Relaxed structures from a DFT study of a free-standing (-111) film of 6 cation layers cut from monoclinic (P21/c) Hf0.5Zr0.5O2; Hf and Zr in alternate planes, bare, doped with 1 Ge for Hf per 44 Å² cell

They can include metastable forms, forms that only their symmetry keeps from distorting, and reference structures, such as a clean host or a free molecule. Many lattices were held, and may come from another functional. Learned potentials proposed many of the starting structures, and made any amorphous part.

A film (1 Ge, 11 Hf, 48 O and 12 Zr atoms), relaxed in r2SCAN+rVV10:
72
Lattice="6.7262 0 0 3.2387 6.5365 0 0 0 32" pbc="T T F"
O 8.511 4.24 7.01
O 5.568 3.391 7.456
O 0.283 0.058 7.555
O 3.415 2.194 7.855
Zr 3.547 4.333 7.87
Hf 5.402 1.443 8.172
O 7.292 6.377 8.217
Zr 2.089 0.739 8.433
Hf 7.151 4.327 8.459
O 7.35 2.187 8.948
O 5.175 5.288 9.151
O 2.375 4.388 9.499
O 5.134 1.766 10.124
O 2.382 1.029 10.513
O 6.899 4.134 10.73
Zr 7.119 1.95 11.059
O 3.443 6.425 11.137
Hf 5.391 5.511 11.278
Zr 8.86 4.881 11.476
O 4.108 3.964 11.64
Hf 3.867 1.944 11.752
O 7.34 6.302 12.036
O 1.915 2.847 12.272
O 5.803 2.012 12.627
O 5.157 5.998 13.286
O 9.1 5.168 13.678
O 3.628 1.742 13.887
O 6.919 4.022 14.242
Zr 7.113 6.073 14.191
Hf 2.134 3.157 14.463
Zr 5.606 2.496 14.623
O 0.858 1.593 14.807
Hf 3.876 6.091 14.87
O 4.092 3.91 15.184
O 5.392 0.477 15.407
O 5.821 6.109 15.782
O 1.898 3.667 16.435
O 5.849 2.816 16.813
O 3.627 5.903 17.021
O 3.663 1.647 17.331
Zr 3.868 3.706 17.354
Hf 5.62 0.784 17.564
Zr 2.357 0.119 17.759
Hf 7.327 3.736 18.022
O 7.596 5.774 17.995
O 0.846 1.556 18.301
O 5.377 4.65 18.587
O 2.561 3.674 18.934
O 5.375 1.439 19.504
O 2.599 0.48 19.917
O 7.106 3.611 20.165
O 3.568 5.871 20.296
Zr 7.379 1.347 20.455
Zr 2.28 4.403 20.845
Hf 5.595 4.989 20.823
Hf 4.079 1.453 21.028
O 4.255 3.521 21.174
O 7.553 5.904 21.447
O 2.138 2.355 21.687
O 6.031 1.487 21.979
O 4.97 6.154 22.461
O 6.401 4.044 22.881
O 2.374 4.516 23.096
O 3.855 1.362 23.231
Ge 2.627 2.723 23.538
Zr 7.304 5.799 23.618
Zr 5.919 2.303 23.775
Hf 4.107 5.548 24.096
O 1.189 2.199 24.384
O 5.929 0.156 24.475
O 4.123 3.455 24.465
O 5.89 5.746 24.99

A film (1 Ge, 11 Hf, 48 O and 12 Zr atoms), relaxed in r2SCAN+rVV10:
72
Lattice="6.7262 0 0 3.2387 6.5365 0 0 0 32.2" pbc="T T F"
O 8.471 4.427 7.023
O 5.527 3.581 7.47
O 0.239 0.258 7.574
O 3.372 2.4 7.905
Zr 3.505 4.53 7.885
O 4.002 0.037 8.207
Hf 5.36 1.637 8.194
Zr 2.047 0.933 8.455
Hf 7.109 4.524 8.471
O 7.31 2.384 8.976
O 5.131 5.482 9.165
O 2.322 4.619 9.507
O 5.099 1.925 10.15
O 2.342 1.208 10.538
O 6.859 4.326 10.749
Zr 7.075 2.137 11.086
O 0.167 0.083 11.206
Hf 5.351 5.696 11.295
Zr 8.823 5.057 11.494
O 4.053 4.143 11.601
Hf 3.827 2.134 11.778
O 7.311 6.486 12.071
O 1.871 3.031 12.3
O 5.754 2.265 12.649
O 5.132 6.078 13.312
O 9.069 5.302 13.71
O 3.59 1.916 13.906
Zr 7.082 6.234 14.202
O 6.903 4.202 14.414
Hf 2.104 3.308 14.517
O 7.527 1.739 14.746
Zr 5.573 2.65 14.671
Hf 3.835 6.247 14.893
O 4.068 4.054 15.269
O 5.349 0.636 15.419
O 5.766 6.416 15.763
O 1.925 3.609 16.538
O 5.82 2.89 16.886
O 3.588 6.006 17.017
Zr 3.82 3.817 17.449
Hf 5.613 0.869 17.612
O 3.681 1.793 17.621
Zr 2.362 0.216 17.748
O 7.534 5.837 17.801
Hf 7.315 3.831 18.088
O 0.876 1.598 18.336
O 5.349 4.8 18.536
O 2.466 4.044 19.137
O 5.45 1.078 19.615
O 2.651 0.452 20.028
O 6.842 3.383 20.036
Zr 7.408 1.398 20.465
Zr 5.715 4.931 20.718
O 3.731 5.882 20.744
O 4.252 3.428 20.947
Ge 2.615 4.463 20.996
Hf 4.159 1.401 21.108
O 7.754 5.461 21.372
O 2.141 2.442 21.632
O 6.072 1.659 22.066
O 5.527 5.216 22.717
O 2.726 4.538 22.963
O 3.894 1.031 23.156
Hf 2.491 2.532 23.668
Zr 7.401 5.423 23.76
Zr 5.91 1.816 24.028
O 1.193 0.975 24.054
O 7.371 3.381 24.172
Hf 4.275 5.448 24.254
O 4.256 3.199 24.599
O 9.013 6.407 24.738
O 6.019 5.562 25.177

A film (1 Ge, 11 Hf, 48 O and 12 Zr atoms), relaxed in r2SCAN+rVV10:
72
Lattice="6.7262 0 0 3.2387 6.5365 0 0 0 32" pbc="T T F"
O 8.462 4.384 6.989
O 5.519 3.538 7.436
O 0.233 0.208 7.536
O 3.365 2.349 7.854
Zr 3.496 4.483 7.851
Hf 5.352 1.591 8.153
O 7.237 6.526 8.178
Zr 2.04 0.885 8.415
Hf 7.101 4.478 8.438
O 7.302 2.337 8.933
O 5.125 5.436 9.132
O 2.319 4.56 9.476
O 5.089 1.89 10.107
O 2.336 1.166 10.497
O 6.851 4.281 10.713
Zr 7.07 2.093 11.041
O 0.161 0.037 11.151
Hf 5.344 5.653 11.265
Zr 8.815 5.02 11.46
O 4.052 4.102 11.591
Hf 3.821 2.086 11.737
O 7.298 6.442 12.034
O 1.867 2.987 12.251
O 5.75 2.192 12.604
O 5.118 6.076 13.281
O 9.061 5.279 13.672
O 3.586 1.873 13.871
Zr 7.069 6.197 14.183
O 6.88 4.158 14.303
Hf 2.092 3.278 14.448
Zr 5.573 2.605 14.614
O 7.526 1.704 14.713
Hf 3.837 6.217 14.868
O 4.063 4.023 15.204
O 5.349 0.594 15.395
O 5.764 6.327 15.766
O 1.871 3.64 16.435
O 5.833 2.857 16.834
O 3.603 6.015 17.026
Zr 3.812 3.775 17.344
O 3.662 1.746 17.54
Hf 5.604 0.86 17.588
Zr 2.355 0.176 17.783
O 7.528 5.825 17.795
Hf 7.301 3.83 18.045
O 0.901 1.645 18.407
O 5.318 4.693 18.573
O 2.48 3.935 18.887
O 5.477 1.137 19.584
O 2.679 0.242 20.021
O 7.002 3.806 20.217
Zr 0.674 1.3 20.494
Ge 5.421 4.825 20.618
O 3.775 5.818 20.6
O 4.319 3.378 20.829
Zr 2.326 4.353 20.9
Hf 4.154 1.294 21.138
O 2.192 2.275 21.622
O 7.933 5.881 21.591
O 6.115 1.703 22.029
O 5.574 5.164 22.449
O 2.705 4.434 22.998
O 3.953 1.107 23.242
Hf 2.528 2.519 23.732
Zr 7.466 5.452 23.68
O 1.208 0.963 23.972
Zr 5.945 1.837 24.008
Hf 4.307 5.427 24.071
O 7.384 3.384 24.172
O 4.303 3.243 24.615
O 9.076 6.385 24.659
O 6.012 5.582 25.011

A film (1 Ge, 11 Hf, 48 O and 12 Zr atoms), relaxed in r2SCAN+rVV10:
72
Lattice="6.7262 0 0 3.2387 6.5365 0 0 0 32.2" pbc="T T F"
O 8.501 4.387 7.005
O 5.558 3.54 7.447
O 0.271 0.212 7.553
O 3.403 2.353 7.874
Zr 3.535 4.486 7.866
Hf 5.391 1.595 8.168
O 7.275 6.53 8.194
Zr 2.078 0.887 8.433
Hf 7.139 4.481 8.453
O 7.34 2.341 8.95
O 5.162 5.438 9.147
O 2.356 4.565 9.49
O 5.127 1.892 10.123
O 2.373 1.168 10.514
O 6.888 4.285 10.728
Zr 7.107 2.097 11.058
O 0.198 0.041 11.169
Hf 5.381 5.656 11.282
Zr 8.852 5.024 11.472
O 4.088 4.105 11.603
Hf 3.859 2.09 11.751
O 7.336 6.446 12.049
O 1.904 2.992 12.266
O 5.787 2.202 12.621
O 5.158 6.073 13.299
O 9.094 5.284 13.686
O 3.623 1.873 13.883
Zr 7.106 6.2 14.195
O 6.92 4.163 14.338
Hf 2.133 3.277 14.461
Zr 5.607 2.606 14.635
O 7.561 1.706 14.723
Hf 3.862 6.22 14.883
O 4.106 4.029 15.208
O 5.38 0.598 15.42
O 5.797 6.347 15.783
O 1.928 3.625 16.448
O 5.864 2.867 16.858
O 3.622 5.999 17.017
Zr 3.872 3.803 17.364
O 3.701 1.757 17.518
Hf 5.623 0.855 17.629
Zr 2.39 0.207 17.769
O 7.562 5.826 17.845
Hf 7.355 3.811 18.032
O 0.866 1.577 18.385
O 5.389 4.768 18.572
O 2.549 3.948 18.902
O 5.416 1.121 19.651
O 7.077 3.544 20.108
O 2.735 0.566 20.171
Zr 0.686 1.351 20.519
O 3.767 5.818 20.626
Hf 5.645 4.93 20.766
Zr 2.362 4.292 20.929
O 4.255 3.178 21.006
Ge 4.308 1.261 21.131
O 7.585 5.692 21.458
O 1.853 2.455 21.791
O 6.006 1.469 22.043
O 5.371 5.202 22.74
O 3.79 1.125 22.999
O 2.59 4.565 23.117
Hf 2.391 2.539 23.721
Zr 7.285 5.475 23.781
Zr 5.78 1.873 24.019
O 7.214 3.417 24.144
O 1.083 1.004 24.159
Hf 4.149 5.495 24.297
O 4.175 3.169 24.652
O 8.841 6.505 24.768
O 5.911 5.608 25.195

A film (1 Ge, 11 Hf, 48 O and 12 Zr atoms), relaxed in r2SCAN+rVV10:
72
Lattice="6.7262 0 0 3.2387 6.5365 0 0 0 32.1" pbc="T T F"
O 8.399 4.405 6.976
O 5.454 3.564 7.424
O 0.165 0.249 7.529
Zr 3.431 4.521 7.844
O 3.295 2.401 7.89
O 3.915 0.026 8.113
Hf 5.28 1.624 8.148
Zr 1.973 0.918 8.405
Hf 7.037 4.517 8.42
O 7.236 2.372 8.941
O 5.06 5.47 9.111
O 8.963 4.648 9.459
O 5.017 1.876 10.104
O 2.276 1.169 10.495
O 6.795 4.324 10.712
Zr 6.979 2.099 11.035
O 0.105 0.059 11.231
Hf 5.291 5.671 11.245
O 3.976 4.114 11.477
Zr 8.763 5.019 11.466
Hf 3.729 2.131 11.75
O 7.311 6.496 12.09
O 1.766 2.982 12.25
O 5.639 2.252 12.577
O 5.139 6.016 13.246
O 9.1 5.051 13.719
O 3.443 2.14 13.919
Zr 7.074 6.146 14.173
Ge 1.88 3.183 14.341
O 6.937 4.122 14.275
O 7.509 1.72 14.558
Zr 5.518 2.637 14.582
Hf 3.833 6.182 14.808
O 5.361 0.596 15.259
O 4.387 4.198 15.261
O 5.781 6.477 15.671
O 1.999 3.556 16.18
O 5.909 2.788 16.762
O 3.624 6.012 16.944
Zr 3.921 3.769 17.221
Hf 5.641 0.837 17.53
O 3.726 1.743 17.467
O 7.577 5.79 17.648
Zr 2.392 0.188 17.669
Hf 7.41 3.778 17.867
O 0.907 1.601 18.271
O 5.44 4.702 18.428
O 2.559 3.968 18.753
O 5.466 1.106 19.528
O 2.655 0.423 19.889
O 7.151 3.535 20.029
Zr 0.679 1.336 20.381
O 3.73 5.843 20.547
Hf 5.663 4.927 20.628
O 4.343 3.348 20.832
Zr 2.39 4.313 20.811
Hf 4.158 1.319 21.088
O 7.595 5.677 21.399
O 2.182 2.262 21.621
O 6.101 1.575 22.003
O 5.418 5.235 22.631
O 2.622 4.493 22.966
O 3.91 1.071 23.183
Hf 2.457 2.517 23.676
Zr 7.333 5.441 23.721
Zr 5.882 1.798 23.984
O 1.157 0.978 24.107
O 7.287 3.375 24.064
Hf 4.205 5.417 24.208
O 4.211 3.215 24.592
O 8.972 6.383 24.697
O 5.961 5.537 25.124

A film (1 Ge, 11 Hf, 48 O and 12 Zr atoms), relaxed in r2SCAN+rVV10:
72
Lattice="6.7262 0 0 3.2387 6.5365 0 0 0 32.2" pbc="T T F"
O 8.452 4.423 7.021
O 5.502 3.595 7.463
O 0.219 0.27 7.562
Zr 3.478 4.549 7.889
O 3.35 2.429 7.952
O 3.962 0.051 8.127
Hf 5.333 1.65 8.174
Zr 2.026 0.935 8.443
Hf 7.082 4.546 8.464
O 7.291 2.398 8.962
O 5.111 5.497 9.173
O 9.01 4.694 9.502
O 5.085 1.88 10.134
O 2.322 1.2 10.529
O 6.832 4.336 10.737
Zr 7.059 2.143 11.057
O 0.163 0.096 11.27
Hf 5.33 5.695 11.322
Zr 8.792 5.075 11.504
O 4.022 4.143 11.577
Hf 3.802 2.127 11.756
O 7.28 6.48 12.1
O 1.847 3.041 12.265
O 5.726 2.316 12.601
O 5.143 6.012 13.373
O 9.032 5.297 13.724
O 3.561 1.88 13.86
Zr 7.033 6.222 14.272
Hf 2.097 3.28 14.465
O 6.894 4.197 14.46
O 7.507 1.708 14.648
Zr 5.571 2.627 14.599
Hf 3.803 6.234 14.918
O 4.086 4.002 15.189
O 5.32 0.675 15.376
O 5.694 6.432 15.959
O 1.921 3.508 16.455
O 5.864 2.867 16.907
O 3.335 5.81 16.875
Zr 3.886 3.815 17.334
Zr 5.692 0.82 17.564
O 3.698 1.725 17.585
Ge 2.604 0.263 17.799
O 7.507 5.855 17.811
Hf 7.375 3.855 17.964
O 1.045 1.32 18.222
O 5.36 4.955 18.446
O 2.551 3.995 18.877
O 5.559 1.125 19.578
O 2.741 0.456 19.903
O 7.113 3.496 20.031
Zr 0.759 1.309 20.391
Hf 5.694 4.957 20.669
O 3.781 5.86 20.7
O 4.391 3.361 20.836
Zr 2.429 4.317 20.892
Hf 4.235 1.34 21.121
O 7.634 5.665 21.428
O 2.231 2.27 21.661
O 6.165 1.59 22.041
O 5.482 5.202 22.688
O 2.671 4.483 23.033
O 3.966 1.061 23.211
Hf 2.512 2.501 23.724
Zr 7.382 5.43 23.78
Zr 5.941 1.79 24.018
O 1.215 0.96 24.137
O 7.348 3.363 24.132
Hf 4.258 5.406 24.257
O 4.267 3.199 24.636
O 9.025 6.379 24.743
O 6.013 5.532 25.179

A film (1 Ge, 11 Hf, 48 O and 12 Zr atoms), relaxed in r2SCAN+rVV10:
72
Lattice="6.7262 0 0 3.2387 6.5365 0 0 0 32.2" pbc="T T F"
O 8.436 4.392 7.021
O 5.494 3.544 7.464
O 0.205 0.221 7.57
O 3.338 2.362 7.898
Zr 3.47 4.493 7.882
O 3.97 0 8.206
Hf 5.327 1.6 8.187
Zr 2.013 0.894 8.451
Hf 7.073 4.488 8.469
O 7.276 2.347 8.97
O 5.097 5.444 9.161
O 2.288 4.579 9.504
O 5.065 1.891 10.143
O 2.311 1.17 10.533
O 6.824 4.292 10.747
Zr 7.044 2.102 11.077
O 0.133 0.048 11.189
Hf 5.315 5.662 11.3
Zr 8.79 5.028 11.487
O 4.021 4.108 11.604
Hf 3.8 2.096 11.77
O 7.273 6.448 12.077
O 1.843 2.997 12.277
O 5.722 2.22 12.641
O 5.084 6.061 13.312
O 9.043 5.267 13.706
O 3.572 1.892 13.909
Zr 7.022 6.184 14.211
O 6.866 4.157 14.41
Hf 2.085 3.279 14.468
O 7.5 1.703 14.674
Zr 5.562 2.584 14.668
Hf 3.784 6.243 14.918
O 4.114 4.059 15.286
O 5.289 0.568 15.437
O 5.696 6.341 15.772
O 1.938 3.601 16.444
O 5.908 2.631 16.918
O 3.49 6.257 17.104
Zr 3.877 3.732 17.383
Ge 5.416 0.76 17.522
O 3.745 1.705 17.47
Zr 2.328 0.216 17.762
O 7.556 5.839 17.753
Hf 7.364 3.769 18.012
O 1.194 1.779 18.443
O 5.408 4.717 18.454
O 2.579 4.063 18.866
O 5.54 1.121 19.377
O 2.702 0.377 19.949
O 7.151 3.574 20.136
Zr 0.727 1.345 20.387
Hf 5.683 4.942 20.72
O 3.765 5.869 20.66
O 4.372 3.352 20.83
Zr 2.414 4.34 20.891
Hf 4.219 1.326 21.055
O 7.642 5.705 21.468
O 2.237 2.27 21.634
O 6.114 1.602 21.978
O 5.467 5.182 22.707
O 2.664 4.49 23.036
O 3.953 1.074 23.178
Hf 2.504 2.5 23.693
Zr 7.377 5.444 23.775
Zr 5.913 1.803 23.978
O 1.189 0.962 24.078
O 7.328 3.369 24.1
Hf 4.243 5.416 24.268
O 4.258 3.195 24.626
O 9.007 6.404 24.736
O 5.999 5.559 25.179
